Relaxed structures from a DFT study of gaseous ZnEt(OiPr); name: ethyl(isopropoxo)zinc

They can include metastable forms and fragments. An ion may have rearranged or come apart. Learned potentials proposed many of the starting structures.

The neutral form of ZnEt(OiPr) (5 C, 12 H, 1 O and 1 Zn atoms, singlet), relaxed in ωB97X-D3(BJ):
19
pbc="F F F"
Zn 0.788 -0.147 -0.998
C -1.319 -1.63 -2.385
C -0.092 -0.736 -2.619
H -1.788 -1.939 -3.335
H -1.059 -2.552 -1.839
H -2.097 -1.117 -1.795
H 0.652 -1.268 -3.238
H -0.378 0.157 -3.201
C 0.108 -0.332 2.151
C 1.073 0.746 1.659
C 0.378 2.099 1.515
O 1.693 0.366 0.45
H -0.322 -0.081 3.135
H 0.625 -1.301 2.234
H -0.734 -0.447 1.441
H 1.878 0.853 2.412
H -0.037 2.449 2.475
H 1.087 2.855 1.144
H -0.456 2.026 0.793

The cation of ZnEt(OiPr) (5 C, 12 H, 1 O and 1 Zn atoms, charge +1, doublet), relaxed in ωB97X-D3(BJ):
19
pbc="F F F"
Zn 0.684 -0.055 -1.186
C -1.379 -1.753 -2.35
C -0.172 -0.876 -2.708
H -1.811 -2.187 -3.266
H -1.105 -2.593 -1.693
H -2.179 -1.181 -1.855
H 0.612 -1.455 -3.222
H -0.454 -0.052 -3.384
C 0.037 -0.301 1.9
C 1.086 0.758 1.621
C 0.556 2.243 1.841
O 1.555 0.778 0.338
H -0.284 -0.258 2.95
H 0.446 -1.307 1.718
H -0.859 -0.147 1.273
H 1.971 0.709 2.29
H 0.264 2.286 2.901
H 1.35 2.97 1.633
H -0.317 2.42 1.199

The anion of ZnEt(OiPr) (5 C, 12 H, 1 O and 1 Zn atoms, charge -1, doublet), relaxed in ωB97X-D3(BJ):
19
pbc="F F F"
Zn 1.075 0.091 -1.403
C -1.285 -1.218 -2.687
C 0.132 -0.725 -3.012
H -1.817 -1.658 -3.557
H -1.272 -1.986 -1.894
H -1.917 -0.399 -2.302
H 0.75 -1.555 -3.405
H 0.101 0.032 -3.82
C 0.932 -0.417 2.417
C 0.647 0.737 1.444
C -0.331 1.741 2.071
O 0.134 0.255 0.247
H 1.337 -0.059 3.382
H 1.66 -1.111 1.966
H 0.001 -0.98 2.61
H 1.612 1.274 1.288
H 0.05 2.154 3.023
H -0.507 2.575 1.372
H -1.301 1.249 2.261
